Relaxed point defects in YVO4 (I41/a)

Each is one defect in a periodic cell, named by the atoms that it adds and removes. Nearby atoms may have rearranged, and its site needn't be the most stable one. Unless it was free, the lattice is the bulk crystal's, which may come from another functional.

One interstitial Br atom (BrO40V10Y10, charge +1), loosely relaxed in r2SCAN:
61
Lattice="7.5419 2.514 -5.6017 -2.514 7.5419 -5.6017 7.5419 2.514 5.6017" pbc="T T T"
Br 5.766 9.44 -8
O 4.246 7.165 -7.684
Y 7.627 6.265 -7.057
V 4.669 8.011 -6.276
O 1.334 8.005 -6.097
O 8.801 9.56 -6.129
O 3.742 9.433 -5.996
O 6.333 7.874 -5.908
O 8.788 7.047 -5.16
O -1.155 7.091 -5.232
O 1.324 5.498 -5.114
O 6.266 5.499 -5.112
O 11.413 10.591 -5.061
O 3.84 7.021 -5.026
Y 7.551 3.866 -4.283
V 0.06 6.309 -4.29
V 10.081 6.278 -4.305
Y 2.554 3.744 -4.194
Y 7.607 8.878 -4.231
V 10.077 11.323 -4.238
Y 2.481 8.836 -4.134
V 5.239 6.2 -3.94
O 5.735 2.576 -3.363
O 9.351 5.031 -3.372
O 0.785 7.566 -3.357
O -0.756 5.03 -3.343
O 10.772 7.513 -3.326
O 5.751 7.719 -3.303
O 9.396 10.044 -3.301
O 4.223 5 -3.249
O 6.527 5.408 -2.554
O 3.298 2.51 -2.299
O 1.772 5.019 -2.337
O 11.844 5.017 -2.305
O 13.358 7.534 -2.336
O 3.286 7.563 -2.29
O 8.182 7.612 -2.346
O 6.852 10.093 -2.336
O 7.738 3.545 -1.954
V 2.574 1.251 -1.378
Y 5.159 3.712 -1.424
Y 10.061 3.873 -1.387
V 2.537 6.275 -1.409
V 12.591 6.297 -1.412
V 7.483 6.355 -1.415
Y 9.923 8.625 -1.432
Y 5.039 8.857 -1.403
O 8.814 5.64 -0.577
O 1.271 2.037 -0.512
O 3.809 5.53 -0.5
O 13.858 5.55 -0.499
O 11.312 7.023 -0.508
O 6.278 7.092 -0.453
O 3.852 3.024 0.434
O 6.324 4.538 0.416
O 8.861 3.051 0.499
O 11.283 4.504 0.469
V 7.57 3.782 1.373
Y 5.017 6.226 1.386
O 6.815 2.541 2.303
O 8.302 5.081 2.253

One interstitial Br atom (BrO40V10Y10, charge +3), loosely relaxed in r2SCAN:
61
Lattice="7.5419 2.514 -5.6017 -2.514 7.5419 -5.6017 7.5419 2.514 5.6017" pbc="T T T"
Br 5.147 9.108 -8.452
O 4.213 7.085 -7.669
Y 7.606 6.366 -7.077
V 4.641 8.031 -6.265
O 6.321 8.109 -6.065
O 8.811 9.6 -6.092
O 1.265 7.909 -5.986
O 3.74 9.459 -6.027
O -1.196 7.187 -5.164
O 1.307 5.46 -5.086
O 6.236 5.65 -5.146
O 8.719 7.067 -5.149
O 3.87 7.052 -4.982
O 11.341 10.565 -4.999
Y 7.646 4.083 -4.388
V 0.155 6.489 -4.352
V 10.077 6.333 -4.342
Y 2.527 3.74 -4.183
Y 7.534 8.858 -4.22
V 10 11.246 -4.178
Y 2.523 8.894 -4.109
V 5.199 6.183 -3.911
O 9.402 5.134 -3.341
O 10.786 7.525 -3.342
O 0.804 7.64 -3.288
O 9.325 9.968 -3.287
O 4.25 4.914 -3.238
O -0.803 5.379 -3.228
O 5.763 7.648 -3.235
O 5.884 2.402 -3.143
O 8.324 3.084 -2.458
O 6.611 5.215 -2.521
O 3.367 2.403 -2.353
O 1.782 5.047 -2.336
O 11.929 5.027 -2.262
O 3.311 7.541 -2.266
O 8.156 7.57 -2.346
O 13.377 7.558 -2.331
O 6.835 10.089 -2.286
V 2.587 1.234 -1.358
Y 5.03 3.741 -1.37
Y 10.157 3.891 -1.377
V 2.52 6.293 -1.381
V 7.453 6.315 -1.418
V 12.63 6.331 -1.372
Y 9.896 8.547 -1.427
Y 5.027 8.868 -1.361
O 1.312 2.134 -0.573
O 8.774 5.585 -0.601
O 11.314 7.017 -0.488
O 3.761 5.506 -0.447
O 13.895 5.607 -0.432
O 6.248 7.07 -0.436
O 3.83 2.992 0.422
O 6.308 4.496 0.402
O 8.885 3.127 0.505
O 11.343 4.544 0.513
V 7.583 3.813 1.38
Y 5.028 6.146 1.366
O 8.248 5.172 2.241
O 6.877 2.533 2.303

One interstitial Br atom (BrO40V10Y10, charge +5), loosely relaxed in r2SCAN:
61
Lattice="7.5419 2.514 -5.6017 -2.514 7.5419 -5.6017 7.5419 2.514 5.6017" pbc="T T T"
O 5.794 10.076 -7.965
O 4.305 7.486 -7.884
Y 7.493 6.391 -7.049
V 5.027 8.827 -7.034
O 1.218 8.12 -6.223
O 8.743 9.637 -6.233
O 6.298 8.149 -6.094
O 3.757 9.549 -6.122
O 4.022 4.706 -5.901
O -1.181 6.989 -5.3
O 11.332 10.566 -5.196
O 6.484 5.445 -5.074
O 1.357 5.622 -5.113
O 3.737 7.08 -5.148
O 8.502 7.213 -4.876
V 4.814 5.89 -4.609
V 10.248 6.404 -4.354
Y 7.546 9.317 -4.401
Y 7.669 3.552 -4.299
V 0.038 6.303 -4.257
V 10.074 11.357 -4.298
Y 2.48 3.786 -4.213
Y 2.531 8.723 -4.192
O 5.929 7.376 -3.552
O 5.777 2.549 -3.374
O -0.734 5.028 -3.374
O 9.316 5.226 -3.438
Br 7.484 6.606 -3.425
O 0.685 7.661 -3.385
O 4.284 5.028 -3.284
O 9.363 10.095 -3.342
O 10.802 7.505 -3.206
O 6.569 10.298 -2.556
O 3.215 2.576 -2.374
O 8.042 7.839 -2.437
O 1.754 5.06 -2.308
O 11.837 5.064 -2.285
O 3.369 7.44 -2.315
O 13.377 7.488 -2.347
O 6.8 4.798 -2.087
V 2.452 1.335 -1.465
Y 10.054 3.873 -1.543
Y 5.074 8.729 -1.451
Y 4.948 3.583 -1.43
V 2.506 6.288 -1.385
V 12.668 6.252 -1.398
Y 10.022 8.877 -1.426
O 13.942 5.491 -0.561
V 7.198 5.581 -0.617
O 8.898 5.732 -0.585
O 1.334 2.175 -0.474
O 6.206 6.945 -0.505
O 3.482 5.309 -0.254
O 8.655 3.262 0.401
O 11.252 4.525 0.442
O 3.97 2.998 0.575
O 6.343 4.584 0.574
Y 4.941 6.374 1.466
V 7.636 3.709 1.684
O 6.749 2.38 2.316
O 8.267 5.169 2.335

One interstitial Br atom (BrO40V10Y10, atomic moments summing to 0.9 μB), loosely relaxed in r2SCAN:
61
Lattice="7.5419 2.514 -5.6017 -2.514 7.5419 -5.6017 7.5419 2.514 5.6017" pbc="T T T"
Br 5.751 9.459 -8.015
O 4.265 7.161 -7.687
Y 7.582 6.24 -7.016
V 4.686 8.009 -6.252
O 1.332 8.001 -6.092
O 8.816 9.571 -6.13
O 3.742 9.437 -5.994
O 6.376 7.891 -5.948
O 6.299 5.49 -5.155
O -1.154 7.094 -5.237
O 8.807 7.053 -5.151
O 1.322 5.496 -5.106
O 3.803 7.023 -5.051
O 11.413 10.579 -5.072
Y 7.507 3.913 -4.298
V 0.053 6.31 -4.291
V 10.089 6.276 -4.297
Y 2.559 3.751 -4.177
Y 7.593 8.86 -4.226
V 10.074 11.31 -4.249
Y 2.495 8.822 -4.142
V 5.219 6.218 -3.9
O 5.736 2.553 -3.368
O 9.348 5.036 -3.362
O 0.786 7.566 -3.356
O 4.21 4.926 -3.263
O -0.76 5.034 -3.341
O 10.781 7.512 -3.32
O 5.761 7.796 -3.334
O 9.401 10.036 -3.304
O 6.532 5.438 -2.53
O 13.349 7.511 -2.362
O 3.302 2.5 -2.293
O 1.748 5.009 -2.312
O 11.846 5.006 -2.3
O 3.301 7.538 -2.304
O 8.205 7.63 -2.326
O 6.852 10.105 -2.338
O 7.713 3.56 -1.966
V 2.575 1.25 -1.37
Y 5.158 3.725 -1.444
Y 10.055 3.877 -1.386
V 2.537 6.263 -1.413
V 12.596 6.292 -1.405
V 7.492 6.372 -1.406
Y 9.955 8.644 -1.414
Y 5.055 8.844 -1.425
O 8.814 5.63 -0.566
O 1.282 2.039 -0.502
O 3.809 5.524 -0.496
O 13.862 5.518 -0.511
O 11.3 7.005 -0.518
O 6.284 7.104 -0.437
O 3.854 3.018 0.438
O 6.315 4.547 0.416
O 8.855 3.05 0.496
O 11.275 4.5 0.473
V 7.563 3.79 1.369
Y 5.014 6.234 1.391
O 6.804 2.557 2.301
O 8.294 5.077 2.262

One interstitial Br atom (BrO40V10Y10, charge +2, atomic moments summing to 0.9 μB), loosely relaxed in r2SCAN:
61
Lattice="7.5419 2.514 -5.6017 -2.514 7.5419 -5.6017 7.5419 2.514 5.6017" pbc="T T T"
Br 5.491 9.302 -8.227
O 4.274 7.127 -7.644
Y 7.609 6.285 -7.066
V 4.683 8.016 -6.234
O 1.345 8.018 -6.082
O 8.825 9.598 -6.093
O 6.37 8.002 -5.973
O 3.759 9.442 -6.007
O -1.115 7.099 -5.255
O 8.763 7.06 -5.169
O 1.345 5.528 -5.088
O 6.243 5.557 -5.141
O 3.868 7.04 -4.988
O 11.444 10.59 -5.015
Y 7.588 3.962 -4.335
V 0.066 6.319 -4.289
V 10.074 6.315 -4.314
Y 2.529 3.738 -4.187
Y 7.605 8.886 -4.219
V 10.085 11.316 -4.225
Y 2.467 8.84 -4.125
V 5.239 6.171 -3.903
O -0.795 5.032 -3.364
O 9.363 5.094 -3.353
O 5.765 2.553 -3.297
O 10.765 7.544 -3.336
O 0.667 7.58 -3.273
O 5.776 7.67 -3.267
O 9.395 10.056 -3.289
O 4.208 4.971 -3.234
O 6.56 5.299 -2.565
O 3.281 2.504 -2.306
O 11.879 5.023 -2.298
O 1.735 5.05 -2.346
O 13.358 7.513 -2.337
O 3.266 7.559 -2.292
O 8.193 7.602 -2.347
O 6.85 10.089 -2.324
O 7.981 3.408 -2.074
V 2.573 1.245 -1.371
Y 5.067 3.716 -1.396
Y 10.136 3.897 -1.361
V 2.517 6.281 -1.403
V 7.477 6.338 -1.443
V 12.598 6.303 -1.383
Y 9.924 8.626 -1.432
Y 5.032 8.853 -1.399
O 8.778 5.619 -0.584
O 1.274 2.061 -0.521
O 3.786 5.522 -0.499
O 13.877 5.56 -0.471
O 11.296 7.023 -0.503
O 6.272 7.064 -0.477
O 3.844 3.024 0.446
O 6.32 4.501 0.396
O 8.891 3.091 0.509
O 11.329 4.544 0.485
V 7.572 3.777 1.371
Y 5.017 6.168 1.368
O 6.839 2.502 2.28
O 8.268 5.101 2.251

One interstitial Br atom (BrO40V10Y10, charge +4, atomic moments summing to 0.9 μB), loosely relaxed in r2SCAN:
61
Lattice="7.5419 2.514 -5.6017 -2.514 7.5419 -5.6017 7.5419 2.514 5.6017" pbc="T T T"
Br 5.303 9.018 -8.609
O 4.293 7.09 -7.632
Y 7.575 6.401 -7.085
V 4.647 7.985 -6.189
O 6.331 8.172 -6.091
O 3.727 9.405 -6.102
O 8.861 9.607 -6.052
O 1.186 7.819 -5.887
O -1.26 7.251 -5.157
O 1.301 5.43 -5.082
O 6.185 5.678 -5.15
O 8.7 7.049 -5.131
O 3.854 7.066 -4.926
O 11.445 10.546 -4.93
V 0.306 6.717 -4.571
Y 7.546 4.088 -4.361
V 10.046 6.294 -4.336
Y 2.524 3.741 -4.179
Y 7.573 8.887 -4.211
V 10.041 11.272 -4.179
Y 2.567 8.946 -4.076
V 5.221 6.18 -3.842
O 9.353 5.086 -3.346
O -0.815 5.458 -3.309
O 10.781 7.488 -3.347
O 0.847 7.634 -3.268
O 5.866 2.463 -3.233
O 4.22 4.924 -3.218
O 5.786 7.673 -3.228
O 9.368 10.019 -3.239
O 6.586 5.225 -2.536
O 8.338 2.959 -2.401
O 3.315 2.399 -2.319
O 1.762 5.046 -2.319
O 11.912 5.042 -2.273
O 8.166 7.593 -2.338
O 13.373 7.551 -2.332
O 6.84 10.122 -2.254
O 3.328 7.543 -2.248
Y 5.027 3.71 -1.399
Y 10.179 3.886 -1.358
V 2.531 6.278 -1.381
V 7.46 6.324 -1.426
V 12.617 6.335 -1.368
Y 9.926 8.528 -1.447
Y 5.014 8.859 -1.353
V 2.519 1.283 -1.316
O 1.211 2.144 -0.592
O 8.762 5.571 -0.615
O 3.763 5.471 -0.453
O 11.302 7.021 -0.483
O 13.865 5.591 -0.432
O 6.259 7.055 -0.441
O 3.763 2.917 0.383
O 6.295 4.429 0.384
O 8.908 3.143 0.515
O 11.347 4.542 0.521
Y 5.032 6.078 1.332
V 7.594 3.819 1.376
O 8.215 5.202 2.223
O 6.907 2.527 2.303

One interstitial Br atom (BrO112V28Y28, charge -1), loosely relaxed in r2SCAN:
169
Lattice="0 -5.0279 -11.2035 -2.514 12.5698 -5.6017 12.5698 -2.514 5.6017" pbc="T T T"
V 0.032 6.288 -15.358
O -0.724 5.011 -14.463
O 1.783 5.099 -13.593
O -1.726 7.591 -13.504
V 2.53 6.34 -12.663
Y 0.055 -1.145 -12.552
V 2.438 1.395 -12.569
Y 0.051 3.752 -12.528
O 0.788 1.609 -11.892
O 3.884 5.644 -11.858
O -1.325 5.608 -11.684
O 1.258 6.977 -11.66
O 3.718 0.733 -11.596
O 2.338 3.361 -11.649
O 6.683 4.605 -10.833
O 3.831 -1.886 -10.69
O 8.983 3.036 -10.673
O -1.264 8.132 -10.71
O 1.216 -0.546 -10.593
O 0.579 4.501 -10.436
Br 4.488 3.441 -10.148
V 2.111 3.876 -9.961
Y 0.043 -3.755 -9.784
Y 5.034 -3.736 -9.804
Y -0.091 1.238 -9.8
Y 10.099 1.241 -9.76
V 7.7 3.752 -9.768
Y 4.993 6.259 -9.828
V 2.529 -1.239 -9.741
Y 5.185 0.966 -9.702
Y -0.086 6.424 -9.738
O 2.861 5.282 -9.133
O 1.759 2.481 -8.999
O 3.287 -4.984 -8.872
O 1.824 -2.553 -8.866
O 6.825 -2.551 -8.887
O 8.294 0.01 -8.897
O 6.882 2.447 -8.932
O -1.772 10.116 -8.898
O 3.28 0.017 -8.81
O 8.377 5.036 -8.809
O 1.695 7.671 -8.818
O 5.758 -4.908 -7.929
O 4.297 -2.511 -7.886
O 9.287 -2.527 -7.925
O 0.731 0.036 -7.906
O 10.808 -0.009 -7.857
O -0.756 2.515 -7.905
O 9.316 2.481 -7.901
O 5.701 5.003 -7.905
O 4.287 7.511 -7.933
O -0.789 7.573 -7.859
O 0.713 10.14 -7.877
O 5.848 -0.067 -7.833
O 0.635 5.115 -7.781
O 4.38 2.371 -7.684
Y 2.526 -3.776 -6.988
Y 7.547 -3.792 -6.976
V 9.996 -1.258 -6.974
V 0.002 -1.244 -6.998
Y 2.495 1.283 -6.986
Y 7.553 1.287 -6.969
V -0.042 3.78 -6.951
V 10.031 3.807 -7.028
Y 2.488 6.291 -7.039
Y 7.529 6.279 -7.014
V 0.02 8.831 -6.983
V 5.018 8.789 -7.013
V 10.108 -6.289 -6.939
V 5.016 -1.283 -6.919
V 5.038 3.747 -6.898
O 11.482 -6.98 -6.13
O 8.807 -5.526 -6.067
O 1.285 -1.96 -6.093
O 3.744 -0.489 -6.058
O 8.676 -0.542 -6.11
O 1.261 3.047 -6.079
O 3.689 4.505 -6.119
O 8.773 4.53 -6.078
O 1.285 8.068 -6.085
O 6.319 8.086 -6.122
O 3.746 9.542 -6.108
O 6.266 -2.059 -6.022
O 11.125 -2.1 -5.993
O 6.362 3.059 -6.017
O -1.234 9.543 -6.049
O 3.786 7.022 -5.169
O 6.277 -4.537 -5.07
O 11.341 -4.527 -5.079
O 8.715 -3.057 -5.065
O 3.735 -3.008 -5.116
O 6.271 0.515 -5.094
O 11.155 0.456 -5.132
O 1.299 0.555 -5.083
O 8.725 1.982 -5.063
O 1.278 5.57 -5.066
O 6.283 5.562 -5.142
O -1.26 7.012 -5.07
O 8.761 7.044 -5.108
O 1.285 10.595 -5.106
O -1.209 12.073 -5.085
O 3.753 2.022 -5.05
V 10.036 -3.789 -4.21
V 5.015 -3.737 -4.194
Y 7.525 -1.252 -4.178
Y 2.513 -1.225 -4.189
V 0.021 1.286 -4.171
V 5.028 1.271 -4.16
V 10.005 1.262 -4.153
Y 2.514 3.797 -4.175
Y 7.556 3.791 -4.176
V 5.026 6.302 -4.214
V 10.033 6.33 -4.184
Y 2.518 8.797 -4.224
Y 7.586 8.834 -4.213
V 0.016 6.302 -4.15
O 4.356 4.964 -3.351
O 5.844 7.584 -3.352
O 4.304 10.046 -3.355
O 9.314 -5.079 -3.305
O 5.744 -2.464 -3.283
O 10.754 -2.528 -3.258
O 4.28 -0.006 -3.263
O 5.793 2.532 -3.252
O 0.734 2.571 -3.256
O 10.762 2.555 -3.277
O 9.325 5.038 -3.278
O 0.763 7.596 -3.278
O 9.276 -0.023 -3.239
O -0.706 5.023 -3.229
O 3.343 7.448 -2.494
O 11.842 -5.041 -2.293
O 8.256 -2.49 -2.3
O 1.785 0.019 -2.287
O 6.789 -0.015 -2.296
O 8.293 2.542 -2.275
O 3.282 2.552 -2.297
O 1.93 4.997 -2.268
O 6.825 4.999 -2.32
O 8.328 7.587 -2.309
O 6.851 10.081 -2.324
Y 5.07 8.802 -1.585
Y 5.023 -1.232 -1.385
Y 10.04 -1.25 -1.389
V 2.531 1.291 -1.383
V 7.536 1.26 -1.391
Y 5.021 3.82 -1.426
Y 10.068 3.765 -1.368
V 7.604 6.276 -1.43
Y 10.108 8.81 -1.38
O 11.304 -3.011 -0.486
O 8.791 0.517 -0.458
O 3.81 0.569 -0.471
O 6.257 2.004 -0.503
O 1.288 2.056 -0.467
O 8.861 5.545 -0.483
O 6.335 6.973 -0.531
O 11.246 1.973 -0.43
O 8.839 -1.981 0.483
O 6.264 -0.496 0.491
O 11.301 -0.52 0.518
O 8.877 3.005 0.518
O 6.347 4.429 0.455
V 7.559 -1.228 1.369
V 7.609 3.724 1.423
Y 10.079 1.237 1.452
O 11.871 -2.522 2.311
O 8.28 0.019 2.314
O 10.798 0.037 3.354

One interstitial Br atom (BrO40V10Y10, charge +5), loosely relaxed in HSE06:
61
Lattice="7.5419 2.514 -5.6017 -2.514 7.5419 -5.6017 7.5419 2.514 5.6017" pbc="T T T"
O 5.786 10.09 -7.97
O 4.328 7.487 -7.879
Y 7.483 6.394 -7.062
V 5.04 8.835 -7.048
O 1.215 8.136 -6.234
O 8.748 9.621 -6.24
O 6.308 8.182 -6.125
O 3.766 9.534 -6.142
O 4.01 4.685 -5.908
O -1.185 6.989 -5.278
O 11.339 10.592 -5.181
O 6.465 5.442 -5.081
O 1.348 5.63 -5.116
O 3.743 7.064 -5.139
O 8.442 7.196 -4.833
V 4.799 5.847 -4.64
Y 7.568 9.349 -4.387
Y 7.666 3.558 -4.305
V 0.043 6.307 -4.26
V 10.26 6.39 -4.349
V 10.079 11.363 -4.294
Y 2.452 3.769 -4.21
Y 2.552 8.714 -4.191
O 5.96 7.384 -3.59
O 5.768 2.554 -3.386
O -0.718 5.035 -3.388
O 9.355 5.231 -3.446
Br 7.482 6.638 -3.444
O 0.699 7.651 -3.393
O 4.28 5.012 -3.316
O 9.394 10.102 -3.343
O 10.794 7.506 -3.229
O 6.593 10.304 -2.535
O 3.202 2.577 -2.367
O 8.054 7.841 -2.447
O 1.756 5.051 -2.301
O 11.859 5.062 -2.26
O 3.368 7.432 -2.296
O 13.356 7.488 -2.333
O 6.761 4.8 -2.06
V 2.45 1.345 -1.46
Y 10.064 3.862 -1.549
Y 4.942 3.557 -1.431
V 2.501 6.278 -1.392
V 12.676 6.252 -1.394
Y 5.071 8.736 -1.435
Y 10.024 8.901 -1.43
O 13.948 5.502 -0.568
V 7.176 5.584 -0.627
O 8.868 5.704 -0.57
O 1.341 2.183 -0.474
O 6.191 6.944 -0.511
O 3.461 5.318 -0.261
O 8.653 3.265 0.425
O 11.242 4.492 0.463
O 3.995 3.009 0.601
O 6.346 4.594 0.588
Y 4.932 6.387 1.462
V 7.627 3.712 1.675
O 6.773 2.379 2.312
O 8.251 5.149 2.346

One interstitial Br atom (BrO40V10Y10, charge +4, atomic moments summing to 0.9 μB), loosely relaxed in HSE06:
61
Lattice="7.5419 2.514 -5.6017 -2.514 7.5419 -5.6017 7.5419 2.514 5.6017" pbc="T T T"
Br 5.386 8.976 -8.621
O 4.276 7.127 -7.611
Y 7.591 6.387 -7.074
V 4.639 7.992 -6.173
O 6.319 8.146 -6.079
O 3.74 9.413 -6.086
O 8.827 9.564 -6.097
O 1.196 7.853 -5.92
O -1.251 7.223 -5.153
O 1.312 5.461 -5.082
O 6.195 5.671 -5.112
O 8.705 7.022 -5.12
O 3.867 7.073 -4.913
O 11.426 10.549 -4.932
V 0.363 6.794 -4.65
Y 7.531 4.058 -4.345
V 10.033 6.277 -4.321
Y 2.525 3.753 -4.181
Y 7.579 8.882 -4.221
V 10.056 11.29 -4.166
Y 2.592 8.98 -4.062
V 5.231 6.178 -3.832
O 10.755 7.485 -3.353
O 9.35 5.067 -3.35
O -0.795 5.463 -3.286
O 0.86 7.655 -3.316
O 9.37 10.032 -3.252
O 5.848 2.47 -3.241
O 4.227 4.937 -3.222
O 5.779 7.658 -3.207
O 6.595 5.215 -2.52
O 8.394 2.893 -2.405
O 3.274 2.417 -2.302
O 1.765 5.042 -2.322
O 11.913 5.051 -2.262
O 8.159 7.598 -2.326
O 13.348 7.558 -2.323
O 6.84 10.127 -2.261
O 3.3 7.555 -2.237
Y 9.94 8.527 -1.468
Y 5.025 3.703 -1.41
V 2.524 6.276 -1.398
V 7.458 6.329 -1.427
V 12.617 6.341 -1.368
V 2.489 1.288 -1.34
Y 10.187 3.891 -1.344
Y 4.999 8.847 -1.34
O 1.194 2.118 -0.593
O 8.748 5.582 -0.621
O 3.759 5.483 -0.483
O 11.306 7.016 -0.494
O 13.862 5.606 -0.444
O 6.263 7.034 -0.441
O 3.766 2.947 0.414
O 6.282 4.412 0.402
O 8.89 3.146 0.525
O 11.345 4.524 0.535
Y 4.99 6.045 1.305
V 7.59 3.822 1.378
O 8.211 5.197 2.214
O 6.919 2.548 2.319

One interstitial Br atom (BrO40V10Y10, charge +3), loosely relaxed in HSE06:
61
Lattice="7.5419 2.514 -5.6017 -2.514 7.5419 -5.6017 7.5419 2.514 5.6017" pbc="T T T"
Br 5.137 9.113 -8.47
O 4.2 7.083 -7.643
Y 7.611 6.368 -7.082
V 4.632 8.018 -6.263
O 6.299 8.094 -6.059
O 8.802 9.583 -6.111
O 1.267 7.936 -6.012
O 3.74 9.437 -6.033
O -1.178 7.176 -5.168
O 1.308 5.482 -5.073
O 6.244 5.647 -5.118
O 8.721 7.052 -5.144
O 3.884 7.057 -4.975
O 11.33 10.571 -4.987
Y 7.66 4.083 -4.395
V 10.074 6.335 -4.336
V 0.152 6.49 -4.343
Y 2.53 3.747 -4.18
Y 7.531 8.852 -4.227
V 10.002 11.244 -4.17
Y 2.526 8.904 -4.12
V 5.203 6.181 -3.911
O 9.413 5.133 -3.355
O 10.773 7.528 -3.351
O 0.801 7.651 -3.314
O 9.325 9.971 -3.307
O 4.267 4.918 -3.244
O -0.816 5.423 -3.213
O 5.758 7.632 -3.232
O 5.901 2.38 -3.124
O 8.332 3.058 -2.476
O 6.632 5.212 -2.51
O 3.352 2.415 -2.338
O 1.792 5.049 -2.324
O 11.937 5.028 -2.256
O 3.295 7.547 -2.253
O 8.15 7.576 -2.333
O 13.362 7.551 -2.318
O 6.847 10.094 -2.288
V 2.584 1.236 -1.368
Y 5.03 3.742 -1.369
Y 10.156 3.893 -1.375
V 2.521 6.297 -1.384
V 7.456 6.318 -1.421
V 12.629 6.327 -1.368
Y 9.895 8.552 -1.422
Y 5.034 8.868 -1.362
O 1.305 2.12 -0.587
O 8.77 5.594 -0.615
O 3.763 5.524 -0.46
O 11.315 7.003 -0.498
O 13.893 5.613 -0.437
O 6.253 7.053 -0.442
O 3.832 3.019 0.433
O 6.301 4.48 0.416
O 8.876 3.133 0.509
O 11.346 4.528 0.529
V 7.583 3.813 1.378
Y 5.021 6.136 1.364
O 8.239 5.175 2.227
O 6.89 2.538 2.294

One interstitial Br atom (BrO40V10Y10, charge +2, atomic moments summing to 0.9 μB), loosely relaxed in HSE06:
61
Lattice="7.5419 2.514 -5.6017 -2.514 7.5419 -5.6017 7.5419 2.514 5.6017" pbc="T T T"
Br 5.477 9.293 -8.232
O 4.264 7.131 -7.625
Y 7.618 6.293 -7.07
V 4.676 8.005 -6.228
O 1.331 8.03 -6.093
O 8.818 9.582 -6.109
O 6.351 7.995 -5.97
O 3.757 9.42 -6.014
O 8.764 7.045 -5.159
O -1.114 7.077 -5.249
O 1.346 5.54 -5.079
O 6.252 5.559 -5.113
O 3.882 7.038 -4.982
O 11.431 10.604 -5.008
Y 7.594 3.96 -4.335
V 0.066 6.322 -4.289
V 10.072 6.317 -4.31
Y 2.534 3.743 -4.184
Y 7.603 8.885 -4.227
V 10.085 11.322 -4.214
Y 2.466 8.846 -4.132
V 5.248 6.168 -3.897
O -0.799 5.06 -3.359
O 9.376 5.095 -3.365
O 5.759 2.547 -3.289
O 10.758 7.545 -3.346
O 0.658 7.579 -3.29
O 5.77 7.656 -3.261
O 9.4 10.061 -3.301
O 4.226 4.975 -3.24
O 6.576 5.291 -2.555
O 3.263 2.506 -2.293
O 11.894 5.025 -2.292
O 1.75 5.05 -2.333
O 13.347 7.52 -2.327
O 3.254 7.56 -2.287
O 8.185 7.608 -2.339
O 6.861 10.094 -2.32
O 8.017 3.372 -2.089
V 7.48 6.339 -1.451
V 2.567 1.245 -1.373
Y 5.058 3.717 -1.391
Y 10.148 3.905 -1.356
V 2.516 6.288 -1.406
V 12.603 6.307 -1.389
Y 9.921 8.626 -1.432
Y 5.033 8.855 -1.396
O 8.774 5.626 -0.601
O 1.265 2.048 -0.532
O 3.781 5.541 -0.507
O 13.877 5.577 -0.481
O 6.279 7.048 -0.489
O 11.303 7.01 -0.517
O 6.316 4.487 0.405
O 3.84 3.039 0.455
O 8.883 3.098 0.514
O 11.327 4.533 0.498
V 7.573 3.781 1.367
Y 5.015 6.171 1.361
O 8.259 5.105 2.238
O 6.853 2.514 2.273

One interstitial Br atom (BrO40V10Y10, charge +1), loosely relaxed in HSE06:
61
Lattice="7.5419 2.514 -5.6017 -2.514 7.5419 -5.6017 7.5419 2.514 5.6017" pbc="T T T"
Br 5.751 9.455 -7.998
O 4.248 7.167 -7.669
Y 7.637 6.263 -7.063
V 4.672 8.002 -6.27
O 1.327 8.017 -6.11
O 8.801 9.551 -6.137
O 3.745 9.41 -6.005
O 6.326 7.874 -5.917
O -1.153 7.072 -5.219
O 1.324 5.514 -5.106
O 6.268 5.508 -5.091
O 8.79 7.034 -5.15
O 11.41 10.601 -5.051
O 3.853 7.018 -5.025
Y 7.552 3.872 -4.292
V 0.06 6.305 -4.287
V 10.078 6.28 -4.3
Y 2.552 3.742 -4.191
Y 7.605 8.876 -4.232
V 10.079 11.325 -4.235
Y 2.481 8.83 -4.138
V 5.24 6.198 -3.939
O 5.733 2.57 -3.365
O 9.36 5.032 -3.379
O 0.772 7.561 -3.365
O -0.755 5.044 -3.344
O 4.236 5.002 -3.259
O 10.763 7.514 -3.333
O 5.745 7.705 -3.305
O 9.406 10.048 -3.314
O 6.536 5.412 -2.547
O 3.287 2.508 -2.287
O 1.783 5.023 -2.326
O 11.856 5.019 -2.3
O 13.347 7.531 -2.326
O 3.275 7.56 -2.282
O 8.178 7.621 -2.335
O 6.861 10.095 -2.33
O 7.743 3.537 -1.967
V 2.57 1.25 -1.382
Y 5.157 3.71 -1.419
Y 10.066 3.893 -1.373
V 2.535 6.278 -1.409
V 12.591 6.296 -1.411
V 7.484 6.364 -1.422
Y 9.922 8.628 -1.429
Y 5.038 8.859 -1.405
O 8.803 5.652 -0.589
O 1.269 2.024 -0.522
O 3.802 5.545 -0.507
O 13.857 5.56 -0.508
O 11.315 7.01 -0.519
O 6.282 7.083 -0.467
O 3.845 3.033 0.449
O 6.324 4.523 0.423
O 8.856 3.056 0.503
O 11.288 4.495 0.481
V 7.571 3.782 1.369
Y 5.022 6.223 1.379
O 8.291 5.076 2.243
O 6.828 2.543 2.289
